Relaxed structures: Fm-3m LiCl(100) on P4/nmm Ba2OTe(001)

10 cells of LiCl(100) on 5 of Ba2OTe(001), with [021] along [120]; the film is strained by −0.8% and −0.8% in the plane and +0.8% along its normal. The learned potential PET-MAD placed the film on the substrate, for up to three pairs of terminations. DFT then relaxed up to 6 Å on each side of the interface, with the rest of the substrate held and the rest of the film rigid, and the same atoms of each slab alone.

The interface (40 Ba, 80 Cl, 80 Li, 20 O and 20 Te atoms), relaxed in r2SCAN+rVV10:
240
Lattice="5.0417 10.0835 0 -10.0835 5.0417 0 0 0 51.2" pbc="T T F"
Ba -5.038 2.524 6.699
Ba 0.003 2.524 6.699
Ba -5.038 7.565 6.699
Ba 0.003 7.565 6.699
Ba -5.038 12.607 6.699
Te -7.561 5.045 7.02
Te -2.519 5.045 7.02
Te 2.523 5.045 7.02
Te -2.519 10.087 7.02
Te 2.523 10.087 7.02
O -5.037 2.526 9.079
O 0.005 2.526 9.079
O -5.037 7.567 9.079
O 0.005 7.567 9.079
O -5.037 12.609 9.079
Ba -2.528 2.521 9.98
Ba -5.048 5.042 9.985
Ba -0.006 5.042 9.985
Ba -7.57 7.563 9.98
Ba -2.528 7.563 9.98
Ba 2.514 7.563 9.98
Ba -5.048 10.083 9.985
Ba -0.006 10.083 9.985
Ba 5.036 10.083 9.985
Ba -2.528 12.605 9.98
O -7.563 5.042 10.861
O -2.521 5.042 10.861
O 2.521 5.042 10.861
O -2.521 10.084 10.861
O 2.521 10.084 10.861
Te -5.042 2.521 12.946
Te 0 2.521 12.946
Te -5.042 7.563 12.946
Te 0 7.563 12.946
Te -5.042 12.604 12.946
Ba -7.563 5.042 13.3
Ba -2.521 5.042 13.3
Ba 2.521 5.042 13.3
Ba -2.521 10.084 13.3
Ba 2.521 10.084 13.3
Ba -5.042 2.521 16.614
Ba 0 2.521 16.614
Ba -5.042 7.563 16.614
Ba 0 7.563 16.614
Ba -5.042 12.604 16.614
Te -7.563 5.042 16.968
Te -2.521 5.042 16.968
Te 2.521 5.042 16.968
Te -2.521 10.084 16.968
Te 2.521 10.084 16.968
O -5.042 2.521 19.053
O 0 2.521 19.053
O -5.042 7.563 19.053
O 0 7.563 19.053
O -5.042 12.604 19.053
Ba -0.005 0.004 19.946
Ba -2.525 2.531 19.944
Ba -0.006 5.034 19.942
Ba -7.564 7.545 19.943
Ba 2.518 7.559 19.942
Ba -5.044 10.074 19.945
Ba -0.005 10.089 19.949
Ba -5.048 5.04 19.98
Ba -2.529 7.564 19.964
Ba -2.517 12.597 19.966
O 2.51 5.029 20.801
O 2.521 10.086 20.813
O -7.582 5.016 20.891
O -2.52 5.058 20.881
O -2.526 10.079 20.877
Te -0.009 2.524 22.865
Te -5.045 7.561 22.863
Te 0.051 7.563 22.936
Te -5.113 12.58 22.942
Te -0.013 12.595 22.865
Ba -7.568 10.009 23.206
Ba 2.512 10.147 23.218
Ba -7.578 5.046 23.285
Ba -2.527 5.027 23.277
Ba -2.529 10.074 23.283
Li 0.488 7.63 25.789
Li -5.609 12.419 25.791
Cl 2.185 5.671 26.38
Cl 2.743 9.281 26.378
Cl -0.868 9.771 26.43
Cl -4.291 10.245 26.426
Cl -1.895 2.701 26.534
Cl -1.419 6.143 26.475
Cl -8.3 7.196 26.543
Cl -3.733 13.861 26.514
Li 0.196 4.118 26.628
Li -0.301 0.741 26.678
Cl -5.371 3.239 26.73
Cl -4.836 6.663 26.712
Li -6.274 8.692 26.702
Li 1.115 11.309 26.716
Li -2.872 8.18 26.771
Li -2.298 11.82 26.803
Li -3.393 4.662 26.928
Li -6.805 5.238 26.951
Li 2.223 5.794 29.01
Li 2.701 9.158 29.024
Cl -0.321 0.675 29.115
Li -1.818 2.671 29.136
Cl 0.205 4.197 29.098
Li -1.258 6.234 29.125
Li -8.377 7.248 29.137
Cl 0.692 7.721 29.11
Cl -6.357 8.769 29.135
Li -0.778 9.691 29.118
Li -4.384 10.304 29.116
Cl 1.203 11.226 29.141
Cl -5.851 12.276 29.116
Li -3.898 13.761 29.138
Li -5.355 3.173 29.204
Li -4.842 6.739 29.197
Cl -2.821 8.247 29.158
Cl -2.339 11.746 29.175
Cl -3.309 4.698 29.253
Cl -6.885 5.216 29.266
Li -0.311 0.67 31.715
Cl -1.824 2.687 31.715
Cl -5.353 3.191 31.715
Li 0.193 4.2 31.715
Li -3.337 4.704 31.715
Li -6.866 5.208 31.715
Cl 2.209 5.712 31.715
Cl -1.32 6.216 31.715
Cl -4.849 6.721 31.715
Cl -8.378 7.225 31.715
Li 0.697 7.729 31.715
Li -2.832 8.233 31.715
Li -6.362 8.737 31.715
Cl 2.714 9.241 31.715
Cl -0.816 9.746 31.715
Cl -4.345 10.25 31.715
Li 1.201 11.258 31.715
Li -2.328 11.762 31.715
Li -5.857 12.267 31.715
Cl -3.841 13.779 31.715
Cl -0.311 0.67 34.275
Li -1.824 2.687 34.275
Li -5.353 3.191 34.275
Cl 0.193 4.2 34.275
Cl -3.337 4.704 34.275
Cl -6.866 5.208 34.275
Li 2.209 5.712 34.275
Li -1.32 6.216 34.275
Li -4.849 6.721 34.275
Li -8.378 7.225 34.275
Cl 0.697 7.729 34.275
Cl -2.832 8.233 34.275
Cl -6.362 8.737 34.275
Li 2.714 9.241 34.275
Li -0.816 9.746 34.275
Li -4.345 10.25 34.275
Cl 1.201 11.258 34.275
Cl -2.328 11.762 34.275
Cl -5.857 12.267 34.275
Li -3.841 13.779 34.275
Li -0.311 0.67 36.836
Cl -1.824 2.687 36.836
Cl -5.353 3.191 36.836
Li 0.193 4.2 36.836
Li -3.337 4.704 36.836
Li -6.866 5.208 36.836
Cl 2.209 5.712 36.836
Cl -1.32 6.216 36.836
Cl -4.849 6.721 36.836
Cl -8.378 7.225 36.836
Li 0.697 7.729 36.836
Li -2.832 8.233 36.836
Li -6.362 8.737 36.836
Cl 2.714 9.241 36.836
Cl -0.816 9.746 36.836
Cl -4.345 10.25 36.836
Li 1.201 11.258 36.836
Li -2.328 11.762 36.836
Li -5.857 12.267 36.836
Cl -3.841 13.779 36.836
Cl -0.311 0.67 39.396
Li -1.824 2.687 39.396
Li -5.353 3.191 39.396
Cl 0.193 4.2 39.396
Cl -3.337 4.704 39.396
Cl -6.866 5.208 39.396
Li 2.209 5.712 39.396
Li -1.32 6.216 39.396
Li -4.849 6.721 39.396
Li -8.378 7.225 39.396
Cl 0.697 7.729 39.396
Cl -2.832 8.233 39.396
Cl -6.362 8.737 39.396
Li 2.714 9.241 39.396
Li -0.816 9.746 39.396
Li -4.345 10.25 39.396
Cl 1.201 11.258 39.396
Cl -2.328 11.762 39.396
Cl -5.857 12.267 39.396
Li -3.841 13.779 39.396
Cl -1.824 2.686 41.928
Cl -5.354 3.19 41.928
Cl 2.209 5.711 41.928
Cl -1.32 6.215 41.928
Cl -4.849 6.719 41.928
Cl -8.379 7.223 41.928
Cl 2.713 9.24 41.928
Cl -0.816 9.744 41.928
Cl -4.345 10.248 41.928
Cl -3.841 13.777 41.928
Li -0.304 0.677 41.996
Li 0.201 4.206 41.996
Li -3.329 4.71 41.996
Li -6.858 5.215 41.996
Li 0.705 7.735 41.996
Li -2.825 8.239 41.996
Li -6.354 8.744 41.996
Li 1.209 11.265 41.996
Li -2.32 11.769 41.996
Li -5.849 12.273 41.996
Li -1.821 2.691 44.368
Li -5.351 3.195 44.368
Li 2.212 5.716 44.368
Li -1.317 6.22 44.368
Li -4.846 6.724 44.368
Li -8.376 7.229 44.368
Li 2.716 9.245 44.368
Li -0.813 9.749 44.368
Li -4.342 10.254 44.368
Li -3.838 13.783 44.368
Cl -0.309 0.669 44.546
Cl 0.195 4.198 44.546
Cl -3.334 4.702 44.546
Cl -6.863 5.207 44.546
Cl 0.699 7.727 44.546
Cl -2.83 8.232 44.546
Cl -6.359 8.736 44.546
Cl 1.204 11.257 44.546
Cl -2.326 11.761 44.546
Cl -5.855 12.265 44.546

The strained slab of Fm-3m LiCl(100) alone (80 Cl and 80 Li atoms), relaxed in r2SCAN+rVV10:
160
Lattice="5.0417 10.0835 0 -10.0835 5.0417 0 0 0 32" pbc="T T F"
Cl -1.834 2.677 7.01
Cl -5.363 3.182 7.009
Cl 2.196 5.702 7.009
Cl -1.333 6.209 7.007
Cl -4.863 6.71 7.009
Cl -8.391 7.213 7.01
Cl 2.702 9.23 7.008
Cl -0.826 9.735 7.008
Cl -4.359 10.239 7.008
Cl -3.851 13.765 7.007
Li -0.327 0.669 7.194
Li 0.178 4.19 7.195
Li -3.354 4.699 7.197
Li -6.878 5.204 7.198
Li 0.682 7.723 7.185
Li -2.85 8.225 7.194
Li -6.373 8.731 7.194
Li 1.183 11.254 7.194
Li -2.338 11.761 7.194
Li -5.869 12.262 7.189
Li 2.195 5.706 9.542
Li -1.332 6.212 9.547
Li 2.7 9.234 9.543
Li -0.83 9.741 9.549
Li -4.359 10.244 9.548
Li -3.856 13.771 9.547
Cl -0.323 0.661 9.626
Li -1.837 2.681 9.552
Li -5.365 3.186 9.554
Cl 0.18 4.19 9.626
Cl -3.348 4.695 9.626
Cl -6.878 5.198 9.626
Li -4.863 6.716 9.556
Li -8.392 7.218 9.553
Cl 0.684 7.72 9.624
Cl -2.845 8.224 9.626
Cl -6.374 8.728 9.626
Cl 1.19 11.248 9.626
Cl -2.339 11.752 9.625
Cl -5.868 12.256 9.623
Li -0.324 0.662 12.161
Cl -1.836 2.679 12.161
Cl -5.366 3.183 12.161
Li 0.18 4.191 12.161
Li -3.349 4.695 12.161
Li -6.878 5.199 12.161
Cl 2.197 5.704 12.161
Cl -1.332 6.208 12.161
Cl -4.861 6.712 12.161
Cl -8.391 7.216 12.161
Li 0.684 7.72 12.161
Li -2.845 8.225 12.161
Li -6.374 8.729 12.161
Cl 2.701 9.233 12.161
Cl -0.828 9.737 12.161
Cl -4.357 10.241 12.161
Li 1.189 11.25 12.161
Li -2.34 11.754 12.161
Li -5.87 12.258 12.161
Cl -3.853 13.771 12.161
Cl -0.324 0.662 14.722
Li -1.836 2.679 14.722
Li -5.366 3.183 14.722
Cl 0.18 4.191 14.722
Cl -3.349 4.695 14.722
Cl -6.878 5.199 14.722
Li 2.197 5.704 14.722
Li -1.332 6.208 14.722
Li -4.861 6.712 14.722
Li -8.391 7.216 14.722
Cl 0.684 7.72 14.722
Cl -2.845 8.225 14.722
Cl -6.374 8.729 14.722
Li 2.701 9.233 14.722
Li -0.828 9.737 14.722
Li -4.357 10.241 14.722
Cl 1.189 11.25 14.722
Cl -2.34 11.754 14.722
Cl -5.87 12.258 14.722
Li -3.853 13.771 14.722
Li -0.324 0.662 17.282
Cl -1.836 2.679 17.282
Cl -5.366 3.183 17.282
Li 0.18 4.191 17.282
Li -3.349 4.695 17.282
Li -6.878 5.199 17.282
Cl 2.197 5.704 17.282
Cl -1.332 6.208 17.282
Cl -4.861 6.712 17.282
Cl -8.391 7.216 17.282
Li 0.684 7.72 17.282
Li -2.845 8.225 17.282
Li -6.374 8.729 17.282
Cl 2.701 9.233 17.282
Cl -0.828 9.737 17.282
Cl -4.357 10.241 17.282
Li 1.189 11.25 17.282
Li -2.34 11.754 17.282
Li -5.87 12.258 17.282
Cl -3.853 13.771 17.282
Cl -0.324 0.662 19.843
Li -1.836 2.679 19.843
Li -5.366 3.183 19.843
Cl 0.18 4.191 19.843
Cl -3.349 4.695 19.843
Cl -6.878 5.199 19.843
Li 2.197 5.704 19.843
Li -1.332 6.208 19.843
Li -4.861 6.712 19.843
Li -8.391 7.216 19.843
Cl 0.684 7.72 19.843
Cl -2.845 8.225 19.843
Cl -6.374 8.729 19.843
Li 2.701 9.233 19.843
Li -0.828 9.737 19.843
Li -4.357 10.241 19.843
Cl 1.189 11.25 19.843
Cl -2.34 11.754 19.843
Cl -5.87 12.258 19.843
Li -3.853 13.771 19.843
Li -0.316 0.668 22.442
Cl -1.837 2.677 22.375
Cl -5.366 3.181 22.375
Li 0.188 4.198 22.442
Li -3.341 4.702 22.442
Li -6.87 5.206 22.442
Cl 2.197 5.702 22.375
Cl -1.332 6.206 22.375
Cl -4.862 6.71 22.375
Cl -8.391 7.215 22.375
Li 0.692 7.727 22.442
Li -2.837 8.231 22.442
Li -6.366 8.735 22.442
Cl 2.701 9.231 22.375
Cl -0.828 9.736 22.375
Cl -4.357 10.24 22.375
Li 1.197 11.256 22.442
Li -2.333 11.76 22.442
Li -5.862 12.264 22.442
Cl -3.853 13.769 22.375
Li -1.834 2.683 24.814
Li -5.363 3.187 24.814
Li 2.2 5.707 24.814
Li -1.329 6.212 24.814
Li -4.859 6.716 24.814
Li -8.388 7.22 24.814
Li 2.704 9.237 24.814
Li -0.825 9.741 24.814
Li -4.354 10.245 24.814
Li -3.85 13.774 24.814
Cl -0.321 0.66 24.993
Cl 0.183 4.19 24.993
Cl -3.346 4.694 24.993
Cl -6.876 5.198 24.993
Cl 0.687 7.719 24.993
Cl -2.842 8.223 24.993
Cl -6.371 8.727 24.993
Cl 1.191 11.248 24.993
Cl -2.338 11.752 24.993
Cl -5.867 12.257 24.993
